Relaxed structures from a DFT study of these cases:
- MoCl5 adsorbed on a full inhibitor layer of acetic acid (bound by AcOH + OH* → C2H3O2* + H2O; 5.7 per nm²) on wurtzite CoO(0001) with 5.7 bridging OH per nm² (a model of cobalt's native oxide)
- the reaction [C2H3O2]* + MoCl5 → Cl* + [C2H3O2]MoCl4* at a full inhibitor layer of acetic acid (bound by AcOH + OH* → C2H3O2* + H2O; 5.7 per nm²) on wurtzite CoO(0001) with 5.7 bridging OH per nm² (a model of cobalt's native oxide)
- the reaction MoCl5 → MoCl4* + Cl* at a full inhibitor layer of acetic acid (bound by AcOH + OH* → C2H3O2* + H2O; 5.7 per nm²) on wurtzite CoO(0001) with 5.7 bridging OH per nm² (a model of cobalt's native oxide)
- MoCl5 adsorbed on a full inhibitor layer of acetic acid (bound by AcOH + OH* → C2H3O2* + H2O; 5.7 per nm²), less one molecule per cell, on wurtzite CoO(0001) with 5.7 bridging OH per nm² (a model of cobalt's native oxide)
- the reaction MoCl5 → MoCl4* + Cl* at a full inhibitor layer of acetic acid (bound by AcOH + OH* → C2H3O2* + H2O; 5.7 per nm²), less one molecule per cell, on wurtzite CoO(0001) with 5.7 bridging OH per nm² (a model of cobalt's native oxide)
- the reaction MoCl5 → MoCl5* (between the inhibitors) at a full inhibitor layer of acetic acid (bound by AcOH + OH* → C2H3O2* + H2O; 5.7 per nm²), less one molecule per cell, on wurtzite CoO(0001) with 5.7 bridging OH per nm² (a model of cobalt's native oxide)
- the reaction [C2H3O2]* + MoCl5 → Cl* + [C2H3O2]MoCl4* at a full inhibitor layer of acetic acid (bound by AcOH + OH* → C2H3O2* + H2O; 5.7 per nm²), less one molecule per cell, on wurtzite CoO(0001) with 5.7 bridging OH per nm² (a model of cobalt's native oxide)

They can include metastable forms and reference structures, such as a clean host or a free molecule. Learned potentials proposed many of the starting structures, and made any amorphous part.

A slab (C16Cl5Co48H32MoO64, net moment 1 μB), relaxed in r2SCAN+rVV10 with the first 40 atoms held:
166
Lattice="12.7368 0 0 -6.3684 11.0304 0 0 0 30" pbc="T T F"
H 1.754 0.906 6
H 8.122 0.905 6.001
H 0.161 3.662 6
H 6.529 3.664 6.001
H -1.429 6.42 6.001
H 4.937 6.42 6
H -3.023 9.176 6.001
H 3.343 9.177 6.001
O 1.616 0.841 6.953
O 7.983 0.842 6.953
O 4.662 0.851 7.036
O 11.029 0.853 7.035
O 0.023 3.599 6.952
O 3.07 3.609 7.035
O 6.391 3.6 6.953
O 9.437 3.61 7.036
O -1.568 6.356 6.953
O 1.477 6.366 7.035
O 4.799 6.357 6.953
O 7.845 6.368 7.035
O -3.161 9.113 6.953
O -0.115 9.124 7.035
O 3.206 9.114 6.953
O 6.253 9.125 7.036
Co -0.131 1.685 7.573
Co 6.237 1.686 7.574
Co -1.722 4.443 7.574
Co 4.645 4.444 7.575
Co -3.314 7.199 7.574
Co 3.053 7.201 7.575
Co -4.906 9.958 7.574
Co 1.461 9.959 7.574
Co 3.227 1.888 7.74
Co 9.595 1.89 7.74
Co 1.635 4.645 7.739
Co 8.002 4.647 7.74
Co 0.044 7.403 7.741
Co 6.411 7.405 7.74
Co -1.549 10.16 7.74
Co 4.818 10.162 7.739
O 6.338 1.822 9.527
O -0.051 1.879 9.549
O -1.666 4.571 9.547
O 4.744 4.596 9.531
O 3.149 7.332 9.532
O -3.237 7.365 9.532
O 1.608 10.103 9.519
O -4.821 10.189 9.541
O 3.103 1.788 9.677
O 9.508 1.828 9.69
O 1.519 4.561 9.686
O 7.935 4.554 9.671
O -0.081 7.325 9.66
O 6.307 7.328 9.683
O -1.628 10.094 9.66
O 4.781 10.087 9.683
Co 7.892 0.882 10.246
Co 11.129 0.919 10.168
Co 6.309 3.648 10.232
Co 3.164 3.656 10.235
Co -1.687 6.393 10.249
Co 1.546 6.443 10.249
Co -3.269 9.202 10.211
Co 0.003 9.197 10.218
Co 3.157 9.155 10.225
Co 4.749 0.922 10.264
Co -0.118 3.679 10.333
Co 4.698 6.401 10.283
Co 7.936 6.413 10.274
Co 6.407 9.187 10.288
Co 1.471 0.96 10.362
Co 9.521 3.676 10.378
O 0.043 9.224 12.141
O -3.197 9.278 12.148
O 7.879 0.787 12.18
O 4.742 0.918 12.206
O 3.194 3.625 12.182
O 6.363 3.604 12.163
O -1.638 6.386 12.19
O 4.698 6.359 12.248
O 7.941 6.365 12.21
O 1.462 6.469 12.194
O 3.254 9.065 12.158
O 6.534 9.104 12.229
O 1.423 1.087 12.318
O 9.466 3.681 12.324
O -0.105 3.772 12.277
Cl 11.119 0.845 12.539
Co 1.587 4.61 12.673
Co -3.21 7.415 12.718
Co 6.353 7.236 12.838
Co -0.111 7.415 12.844
Co -1.548 10.103 12.839
Co 3.164 1.809 12.892
Co 6.338 1.802 12.862
Co 4.79 4.506 12.881
Co 3.094 7.262 12.899
Co 1.683 9.991 12.852
Co -4.734 10.244 12.879
Co 7.888 4.577 13.033
Co 4.885 9.584 13.048
Co 9.139 1.952 13.07
Co -1.703 4.656 13.148
Co 0.24 2.226 13.468
O 2.135 4.639 14.527
O -3.021 5.377 14.539
O -1.351 3.205 14.604
O -3.411 7.564 14.641
O 3.284 1.206 14.731
O -0.448 7.727 14.735
O -1.391 9.771 14.741
O 6.49 1.459 14.764
O 5.012 4.355 14.795
O 6.337 7.231 14.785
O 2.667 7.513 14.77
O 1.889 9.626 14.756
O -4.493 10.483 14.782
O 8.726 1.591 14.899
O 7.257 4.357 14.868
O 5.02 9.035 14.886
C -3.339 6.427 15.186
C 2.652 0.286 15.335
O 1.068 2.834 15.275
C 2.275 8.568 15.342
C -0.979 8.721 15.312
C 7.587 1.336 15.386
C 1.91 3.819 15.434
C 6.12 4.287 15.403
C 5.71 8.12 15.424
Cl 11.645 0.624 15.941
Mo -0.965 2.958 16.318
C 9.05 6.324 16.632
H 3.342 3.077 16.746
C 2.666 3.932 16.705
H 3.236 4.855 16.694
H 8.277 5.569 16.74
C 2.802 0.208 16.818
C 7.519 0.857 16.801
Cl -0.412 5.206 16.76
C -1.176 8.646 16.797
C 2.288 8.584 16.841
H 6.751 0.09 16.865
C 6.068 4.126 16.897
C 5.747 8.085 16.92
H -4.031 7.285 17.004
H -2.243 8.511 16.973
H 3.809 0.502 17.109
H 8.488 0.49 17.125
H 5.421 3.287 17.15
H -2.82 5.98 17.196
H 2.38 7.575 17.236
H -0.636 7.812 17.233
H 1.393 9.061 17.229
H 3.139 9.191 17.156
H -3.805 10.239 17.175
H 2.085 0.905 17.262
H 7.062 3.967 17.306
H 5.629 5.022 17.338
H 6.598 7.509 17.27
H 4.833 7.602 17.273
H 5.766 9.101 17.315
H -0.901 9.588 17.268
H 7.228 1.684 17.448
Cl 9.804 3.129 17.44
H 1.999 3.874 17.561
Cl 0.238 2.336 18.264

A slab (C16Co48H32O64), relaxed in r2SCAN+rVV10 with the first 40 atoms held:
160
Lattice="12.7368 0 0 -6.3684 11.0304 0 0 0 25" pbc="T T F"
H 1.754 0.906 6.001
H 8.122 0.905 6.001
H 0.161 3.662 6
H 6.529 3.664 6.001
H -1.429 6.42 6.001
H 4.937 6.42 6.001
H -3.023 9.176 6.001
H 3.343 9.177 6.001
O 1.616 0.841 6.953
O 7.983 0.842 6.953
O 4.662 0.851 7.036
O 11.029 0.853 7.035
O 0.023 3.599 6.952
O 3.07 3.609 7.035
O 6.391 3.6 6.953
O 9.437 3.61 7.036
O -1.568 6.356 6.953
O 1.477 6.366 7.035
O 4.799 6.357 6.953
O 7.845 6.368 7.035
O -3.161 9.113 6.953
O -0.115 9.124 7.035
O 3.206 9.114 6.953
O 6.253 9.125 7.036
Co -0.131 1.685 7.573
Co 6.237 1.686 7.574
Co -1.722 4.443 7.574
Co 4.645 4.444 7.574
Co -3.314 7.199 7.574
Co 3.053 7.201 7.574
Co -4.906 9.958 7.574
Co 1.461 9.959 7.574
Co 3.227 1.888 7.74
Co 9.595 1.89 7.74
Co 1.635 4.645 7.739
Co 8.002 4.647 7.74
Co 0.044 7.403 7.741
Co 6.411 7.405 7.739
Co -1.549 10.16 7.74
Co 4.818 10.162 7.739
O -0.041 1.82 9.536
O 6.353 1.782 9.531
O -1.653 4.58 9.529
O 4.741 4.57 9.542
O -3.231 7.327 9.538
O 3.15 7.314 9.541
O -4.75 10.105 9.523
O 1.611 10.073 9.514
O 3.182 1.805 9.687
O 9.547 1.811 9.69
O 1.565 4.555 9.687
O 7.909 4.565 9.675
O -0.014 7.302 9.672
O 6.321 7.32 9.679
O -1.618 10.064 9.683
O 4.782 10.113 9.678
Co 1.539 0.9 10.218
Co 7.931 0.861 10.221
Co 6.304 3.61 10.221
Co -0.082 3.652 10.215
Co -1.653 6.407 10.222
Co 3.179 9.148 10.216
Co 0.024 9.17 10.241
Co 6.402 9.192 10.248
Co 4.785 0.883 10.318
Co 3.176 3.654 10.321
Co 9.518 3.667 10.311
Co 1.585 6.405 10.332
Co 4.712 6.391 10.263
Co 7.934 6.416 10.308
Co -3.227 9.137 10.277
Co 11.147 0.916 10.366
O 7.966 0.776 12.16
O 1.517 0.929 12.16
O 6.307 3.521 12.161
O -0.132 3.677 12.158
O -1.599 6.432 12.161
O 4.726 6.382 12.227
O -3.188 9.09 12.24
O 3.293 9.139 12.152
O 0.066 9.182 12.175
O 6.462 9.216 12.182
O 4.768 0.852 12.282
O 11.111 0.908 12.344
O 3.143 3.636 12.289
O 9.436 3.666 12.265
O 1.551 6.39 12.299
O 7.88 6.398 12.26
Co 4.784 4.527 12.84
Co -1.688 4.617 12.839
Co 6.301 7.384 12.839
Co -1.558 10.015 12.846
Co 6.417 1.71 12.88
Co 3.143 1.772 12.87
Co 9.467 1.813 12.884
Co -0.02 1.876 12.902
Co 1.497 4.524 12.863
Co 7.81 4.546 12.901
Co -3.209 7.257 12.9
Co 3.167 7.339 12.888
Co -0.034 7.367 12.882
Co 1.698 9.999 12.851
Co -4.705 10.146 12.861
Co 4.855 10.065 12.887
O 5.125 4.637 14.742
O -2.034 4.84 14.745
O 6.22 7.76 14.748
O 3.072 1.354 14.77
O 6.807 1.613 14.79
O 9.055 1.781 14.783
O 0.112 2.272 14.809
O 1.196 4.249 14.761
O 7.375 4.641 14.815
O -3.167 6.788 14.799
O -0.32 7.678 14.795
O 2.897 7.688 14.788
O -1.452 9.627 14.756
O 1.915 9.717 14.775
O 5.181 9.76 14.797
O -4.445 10.446 14.774
C 2.53 0.368 15.343
C 0.571 3.322 15.349
C -2.676 5.754 15.337
C -0.917 8.648 15.344
C 5.825 8.811 15.329
C 7.941 1.62 15.353
C 6.229 4.672 15.352
C 2.431 8.714 15.353
C 2.589 0.33 16.844
C 7.973 1.455 16.847
C 0.392 3.465 16.833
C -2.852 5.582 16.819
C -1.042 8.627 16.843
C 6.154 8.914 16.793
C 6.148 4.729 16.851
C 2.516 8.767 16.852
H 7.226 8.755 16.911
H 9.531 4.569 17.012
H 8.809 0.815 17.124
H 0.345 4.519 17.099
H 5.362 5.423 17.143
H -2.08 8.387 17.086
H 3.439 9.292 17.112
H 1.588 0.532 17.233
H 3.286 1.073 17.222
H 7.031 1.051 17.213
H -0.499 2.934 17.162
H 5.861 3.738 17.211
H -3.549 6.315 17.219
H -0.829 9.617 17.245
H 5.87 9.884 17.192
H -3.493 10.363 17.173
H 8.139 2.436 17.3
H 1.265 3.032 17.328
H 7.1 5.013 17.291
H -1.882 5.689 17.308
H 2.556 7.763 17.269
H -0.389 7.878 17.284
H 5.639 8.118 17.334
H 1.685 9.332 17.267

A slab (C16Cl5Co48H32MoO64, net moment 2.5 μB), relaxed in r2SCAN+rVV10 with the first 40 atoms held:
166
Lattice="12.7368 0 0 -6.3684 11.0304 0 0 0 30" pbc="T T F"
H 1.754 0.906 6
H 8.122 0.905 6.001
H 0.161 3.662 6
H 6.529 3.664 6.001
H -1.429 6.42 6.001
H 4.937 6.42 6
H -3.023 9.176 6.001
H 3.343 9.177 6.001
O 1.616 0.841 6.953
O 7.983 0.842 6.953
O 4.662 0.851 7.036
O 11.029 0.853 7.035
O 0.023 3.599 6.952
O 3.07 3.609 7.035
O 6.391 3.6 6.953
O 9.437 3.61 7.036
O -1.568 6.356 6.953
O 1.477 6.366 7.035
O 4.799 6.357 6.953
O 7.845 6.368 7.035
O -3.161 9.113 6.953
O -0.115 9.124 7.035
O 3.206 9.114 6.953
O 6.253 9.125 7.036
Co -0.131 1.685 7.573
Co 6.237 1.686 7.574
Co -1.722 4.443 7.574
Co 4.645 4.444 7.575
Co -3.314 7.199 7.574
Co 3.053 7.201 7.575
Co -4.906 9.958 7.574
Co 1.461 9.959 7.574
Co 3.227 1.888 7.74
Co 9.595 1.89 7.74
Co 1.635 4.645 7.739
Co 8.002 4.647 7.74
Co 0.044 7.403 7.741
Co 6.411 7.405 7.74
Co -1.549 10.16 7.74
Co 4.818 10.162 7.739
O -0.077 1.825 9.526
O 6.326 1.852 9.528
O -1.662 4.642 9.527
O 4.754 4.589 9.536
O -3.241 7.33 9.545
O 3.163 7.317 9.518
O -4.819 10.092 9.533
O 1.568 10.105 9.521
O 3.141 1.783 9.666
O 9.525 1.837 9.679
O 1.558 4.543 9.659
O 7.918 4.635 9.68
O -0.044 7.333 9.678
O 6.343 7.351 9.692
O -1.62 10.07 9.682
O 4.749 10.128 9.686
Co 1.493 0.893 10.207
Co 7.901 0.91 10.204
Co 3.185 3.642 10.248
Co -0.11 3.662 10.154
Co 1.575 6.414 10.231
Co -3.256 9.148 10.247
Co 3.14 9.157 10.188
Co 4.769 0.905 10.274
Co 6.338 3.676 10.255
Co 9.51 3.702 10.303
Co -1.676 6.446 10.308
Co 4.733 6.415 10.257
Co 0.007 9.188 10.304
Co 6.344 9.201 10.338
Co 11.109 0.94 10.38
Co 7.94 6.46 10.422
O 7.898 0.843 12.137
O 1.482 0.926 12.141
O -0.107 3.667 12.081
O 3.208 8.997 12.109
O 4.721 0.886 12.22
O 3.151 3.587 12.193
O 6.406 3.636 12.186
O 9.487 3.654 12.22
O 1.539 6.299 12.15
O 4.757 6.367 12.21
O -3.235 9.137 12.193
O 11.077 0.953 12.342
O -1.594 6.473 12.26
O 7.92 6.495 12.346
O 0.05 9.174 12.256
O 6.301 9.238 12.283
Co 6.33 1.807 12.8
Co 1.525 4.463 12.754
Co 4.772 4.516 12.778
Co -1.668 4.599 12.781
Co -4.786 10.132 12.826
Co -1.621 10.053 12.811
Co 1.689 10.055 12.78
Co 3.104 1.747 12.884
Co -0.04 1.888 12.898
Co 3.123 7.219 12.854
Co 0.046 7.32 12.907
Co 4.657 10.094 12.905
Co 9.407 1.826 12.992
Co 6.299 7.347 12.974
Co -3.187 7.359 13.1
Co 7.939 4.558 13.188
O 8.391 2.753 14.498
O 6.42 5.331 14.469
O 9.213 5.533 14.47
O 1.377 4.237 14.645
O 5.579 8.179 14.624
Cl 3.027 10.651 14.594
O 4.504 4.252 14.696
O -1.555 4.564 14.744
O 2.795 7.033 14.743
O -1.46 9.93 14.732
O -4.611 10.451 14.739
O 2.978 1.313 14.768
O 6.445 1.709 14.758
O 0.265 2.285 14.773
O 0.565 7.341 14.78
O -2.48 7.938 14.882
C 7.507 2.167 15.241
C 5.525 4.789 15.207
C -2.601 5.074 15.223
C 2.345 0.38 15.334
C 0.813 3.302 15.292
C 1.678 7.078 15.335
C -1.866 8.924 15.381
H 7.5 6.969 15.813
C 5.966 8.443 15.781
H -4.75 8.612 16.248
C 7.203 7.86 16.363
O 5.312 9.332 16.453
C 7.775 2.038 16.696
C 5.65 4.816 16.69
C -2.729 5.153 16.708
C 2.251 0.389 16.828
H 8.628 1.367 16.833
C 0.825 3.45 16.779
C 1.688 6.863 16.813
C -1.564 8.893 16.85
H 0.228 4.328 17.027
H 6.689 4.88 17.001
H 9.012 5.469 17.006
H -0.66 8.295 16.982
H 1.204 0.543 17.102
H 8.079 2.998 17.111
H 1.846 3.646 17.108
H 5.162 3.945 17.124
H 5.137 5.708 17.066
H -2.005 5.887 17.07
H 2.471 6.161 17.087
H 6.909 1.646 17.221
H 10.264 4.189 17.151
H 0.718 6.518 17.163
H -1.367 9.893 17.228
H -3.823 10.45 17.231
H 2.867 1.174 17.257
H 0.404 2.585 17.278
H 1.921 7.81 17.305
H 7.058 7.653 17.424
H -2.369 8.414 17.406
Cl 11.149 1.075 17.485
Mo 4.697 9.842 18.221
Cl 2.483 10.052 18.677
Cl 4.646 7.524 18.791
Cl 6.191 10.246 19.856

A slab (C16Cl5Co48H32MoO64, net moment 2.2 μB), relaxed in r2SCAN+rVV10 with the first 40 atoms held:
166
Lattice="12.7368 0 0 -6.3684 11.0304 0 0 0 30" pbc="T T F"
H 1.754 0.906 6
H 8.122 0.905 6.001
H 0.161 3.662 6
H 6.529 3.664 6.001
H -1.429 6.42 6.001
H 4.937 6.42 6
H -3.023 9.176 6.001
H 3.343 9.177 6.001
O 1.616 0.841 6.953
O 7.983 0.842 6.953
O 4.662 0.851 7.036
O 11.029 0.853 7.035
O 0.023 3.599 6.952
O 3.07 3.609 7.035
O 6.391 3.6 6.953
O 9.437 3.61 7.036
O -1.568 6.356 6.953
O 1.477 6.366 7.035
O 4.799 6.357 6.953
O 7.845 6.368 7.035
O -3.161 9.113 6.953
O -0.115 9.124 7.035
O 3.206 9.114 6.953
O 6.253 9.125 7.036
Co -0.131 1.685 7.573
Co 6.237 1.686 7.574
Co -1.722 4.443 7.574
Co 4.645 4.444 7.575
Co -3.314 7.199 7.574
Co 3.053 7.201 7.575
Co -4.906 9.958 7.574
Co 1.461 9.959 7.574
Co 3.227 1.888 7.74
Co 9.595 1.89 7.74
Co 1.635 4.645 7.739
Co 8.002 4.647 7.74
Co 0.044 7.403 7.741
Co 6.411 7.405 7.74
Co -1.549 10.16 7.74
Co 4.818 10.162 7.739
O -0.044 1.831 9.515
O 6.358 1.821 9.538
O -1.667 4.602 9.517
O 4.766 4.582 9.535
O -3.257 7.332 9.54
O 3.147 7.337 9.533
O -4.802 10.088 9.541
O 1.565 10.096 9.524
O 3.148 1.799 9.668
O 9.501 1.821 9.685
O 1.571 4.597 9.67
O 7.912 4.614 9.673
O -0.041 7.346 9.661
O 6.33 7.362 9.682
O -1.66 10.061 9.683
O 4.746 10.131 9.683
Co -0.079 3.669 10.137
Co 1.513 0.89 10.219
Co -1.671 6.428 10.221
Co 4.725 6.416 10.234
Co 3.132 9.178 10.223
Co 4.773 0.903 10.261
Co 7.911 0.869 10.293
Co 11.121 0.959 10.341
Co 6.339 3.646 10.256
Co 3.18 3.661 10.25
Co 9.501 3.682 10.312
Co 1.561 6.455 10.304
Co -3.269 9.13 10.304
Co -0.014 9.198 10.286
Co 6.349 9.212 10.329
Co 7.917 6.445 10.376
O -0.052 3.669 12.065
O -1.542 6.412 12.137
O 3.238 9.068 12.136
O 7.961 0.758 12.233
O 1.513 0.907 12.155
O 4.738 0.902 12.21
O 3.142 3.621 12.196
O 6.405 3.595 12.188
O 9.474 3.675 12.236
O 1.485 6.412 12.245
O 4.804 6.357 12.187
O 0.023 9.237 12.197
O 11.141 1.025 12.286
O 7.885 6.458 12.292
O -3.232 9.056 12.275
O 6.335 9.251 12.276
Co -1.629 4.573 12.705
Co 6.38 1.763 12.813
Co 1.535 4.541 12.762
Co 4.786 4.508 12.762
Co 3.179 7.243 12.763
Co -1.628 10.075 12.783
Co 4.709 10.169 12.845
Co 3.122 1.776 12.863
Co 0.019 1.915 12.913
Co -4.758 10.126 12.873
Co 9.453 1.84 13.007
Co -3.16 7.208 13.01
Co -0.057 7.399 12.997
Co 6.316 7.374 12.968
Co 1.66 9.974 13.027
Co 7.91 4.57 13.181
O -1.516 7.753 14.444
O 1.268 8.391 14.421
O 8.394 2.828 14.514
O 6.487 5.314 14.532
O 9.242 5.752 14.467
Cl 3.329 10.861 14.62
O 3.037 1.351 14.747
O 4.551 4.246 14.677
O 1.322 4.413 14.658
O -1.625 4.57 14.68
O 3.074 7.119 14.712
O 5.692 8.189 14.655
O 6.531 1.64 14.774
O 0.352 2.384 14.78
O -1.532 9.961 14.754
O -4.531 10.474 14.782
C 5.552 4.783 15.224
C -2.625 5.129 15.181
C 2.084 7.727 15.174
C -1.521 8.794 15.203
C 2.434 0.419 15.344
C 7.567 2.161 15.252
C 0.829 3.434 15.3
H 7.681 7.086 15.825
C 6.019 8.416 15.834
C 7.275 7.89 16.436
H -4.761 8.729 16.455
O 5.278 9.207 16.539
C 1.811 7.645 16.636
C 7.868 2.011 16.703
C 5.598 4.827 16.712
C -2.81 5.056 16.663
C -1.57 8.585 16.683
C 2.398 0.454 16.841
H 8.859 1.565 16.823
C 0.837 3.581 16.789
H 1.129 6.803 16.791
H 8.912 5.325 16.948
H 10.183 4.057 17.014
H 0.167 4.404 17.048
H -0.916 7.766 16.971
H -2.59 8.297 16.956
H 1.34 8.554 16.999
H 1.84 3.865 17.111
H 5.171 3.916 17.127
H 6.607 4.991 17.082
H 4.98 5.664 17.053
H -2.119 5.757 17.137
H 1.358 0.561 17.161
H 2.993 1.278 17.225
H 7.117 1.397 17.193
H 7.908 2.994 17.172
H 2.723 7.436 17.192
H -1.303 9.495 17.215
H -3.603 10.543 17.249
H 0.498 2.682 17.291
H 7.09 7.564 17.461
Cl 11.373 0.994 17.606
Mo 4.904 9.773 18.364
Cl 4.799 7.458 18.961
Cl 2.781 10.089 19.09
Cl 6.601 10.101 19.805

A slab (C14Cl5Co48H30MoO63, net moment 2.6 μB), relaxed in r2SCAN+rVV10 with the first 40 atoms held:
161
Lattice="12.7368 0 0 -6.3684 11.0304 0 0 0 27.5" pbc="T T F"
H 1.754 0.906 6
H 8.122 0.905 6.001
H 0.161 3.662 6
H 6.529 3.664 6.001
H -1.429 6.42 6.001
H 4.937 6.42 6
H -3.023 9.176 6.001
H 3.343 9.177 6.001
O 1.616 0.841 6.953
O 7.983 0.842 6.953
O 4.662 0.851 7.036
O 11.029 0.853 7.035
O 0.023 3.599 6.952
O 3.07 3.609 7.035
O 6.391 3.6 6.953
O 9.437 3.61 7.036
O -1.568 6.356 6.953
O 1.477 6.366 7.035
O 4.799 6.357 6.953
O 7.845 6.368 7.035
O -3.161 9.113 6.953
O -0.115 9.124 7.035
O 3.206 9.114 6.953
O 6.253 9.125 7.036
Co -0.131 1.685 7.573
Co 6.237 1.686 7.574
Co -1.722 4.443 7.574
Co 4.645 4.444 7.574
Co -3.314 7.199 7.574
Co 3.053 7.201 7.574
Co -4.906 9.958 7.574
Co 1.461 9.959 7.574
Co 3.227 1.888 7.74
Co 9.595 1.89 7.74
Co 1.635 4.645 7.739
Co 8.002 4.647 7.74
Co 0.044 7.403 7.741
Co 6.411 7.405 7.739
Co -1.549 10.16 7.74
Co 4.818 10.162 7.739
O -0.057 1.838 9.529
O 6.342 1.797 9.519
O -1.681 4.604 9.529
O 4.713 4.604 9.54
O 3.117 7.34 9.538
O -3.223 7.363 9.528
O -4.776 10.12 9.525
O 1.596 10.097 9.515
O 9.535 1.836 9.689
O 3.177 1.853 9.696
O 1.572 4.568 9.694
O 7.883 4.591 9.665
O -0.019 7.314 9.676
O 6.293 7.342 9.671
O -1.628 10.088 9.683
O 4.786 10.121 9.682
Co 1.534 0.923 10.2
Co 7.917 0.886 10.218
Co 6.272 3.632 10.186
Co -0.095 3.676 10.189
Co -1.666 6.429 10.225
Co 0.008 9.187 10.238
Co 3.17 9.174 10.203
Co 4.774 0.912 10.321
Co 9.488 3.691 10.309
Co 4.685 6.425 10.264
Co 7.923 6.459 10.263
Co -3.244 9.17 10.281
Co 6.397 9.196 10.307
Co 11.135 0.931 10.362
Co 3.178 3.693 10.388
Co 1.572 6.414 10.353
O 1.523 0.925 12.138
O 6.281 3.464 12.085
O -0.146 3.683 12.124
O 3.291 9.175 12.134
O 7.983 0.775 12.153
O -1.583 6.446 12.161
O 4.68 6.424 12.216
O 7.939 6.454 12.19
O -3.18 9.107 12.238
O 0.066 9.19 12.173
O 6.464 9.152 12.23
O 4.751 0.864 12.276
O 11.077 0.919 12.327
O 9.386 3.694 12.263
O 1.536 6.387 12.316
O 3.192 3.703 12.373
Co -1.704 4.619 12.827
Co 7.757 4.6 12.815
Co -1.562 10.033 12.846
Co 1.689 10.003 12.844
Co 6.413 1.705 12.872
Co 3.134 1.801 12.863
Co 9.448 1.839 12.889
Co -0.031 1.867 12.853
Co 1.477 4.514 12.89
Co 4.842 4.597 12.915
Co -3.192 7.276 12.891
Co -0.035 7.38 12.911
Co 3.134 7.382 12.878
Co -4.718 10.143 12.883
Co 4.872 10.064 12.89
Co 6.309 7.276 12.988
O 6.354 5.22 14.022
O 0.035 2.229 14.744
O 0.921 4.299 14.729
O -2.104 4.834 14.713
O -1.432 9.691 14.745
O 3.048 1.434 14.752
O 6.799 1.618 14.763
O 9.037 1.859 14.768
O -3.198 6.799 14.774
O -0.341 7.721 14.808
O 2.881 7.729 14.768
O 6.268 7.925 14.821
O 1.908 9.758 14.756
O 5.157 9.885 14.799
O -4.423 10.502 14.772
H 6.389 5.322 14.994
C 2.518 0.45 15.343
C 7.925 1.651 15.344
C 0.358 3.323 15.306
C -2.675 5.783 15.328
C 2.427 8.756 15.345
C -0.908 8.715 15.354
C 5.845 8.98 15.37
Cl 3.71 4.53 16.041
C 2.56 0.448 16.841
C 7.947 1.476 16.827
C 0.081 3.438 16.766
C -2.716 5.695 16.821
C 2.528 8.813 16.836
C 6.17 9.146 16.821
C -1.009 8.735 16.85
H 7.247 9.032 16.943
H -0.871 2.963 17.001
H 7.135 0.824 17.14
H 8.913 1.095 17.15
H 0.104 4.476 17.082
H 9.773 4.679 17.124
Cl 6.747 5.067 17.108
H -2.034 8.468 17.117
H 3.467 9.313 17.085
H 1.543 0.563 17.218
H 3.181 1.259 17.215
H -1.717 5.919 17.201
H -3.437 6.393 17.236
H -0.827 9.743 17.221
H 5.845 10.115 17.193
H -3.438 10.518 17.197
H 7.774 2.454 17.284
H 0.874 2.92 17.309
H 2.55 7.812 17.262
H -0.329 8.021 17.307
H 1.721 9.406 17.258
H 5.703 8.339 17.387
Mo 4.599 4.623 18.124
Cl 5.428 2.735 19.039
Cl 2.509 4.228 19.107
Cl 4.75 6.599 19.212
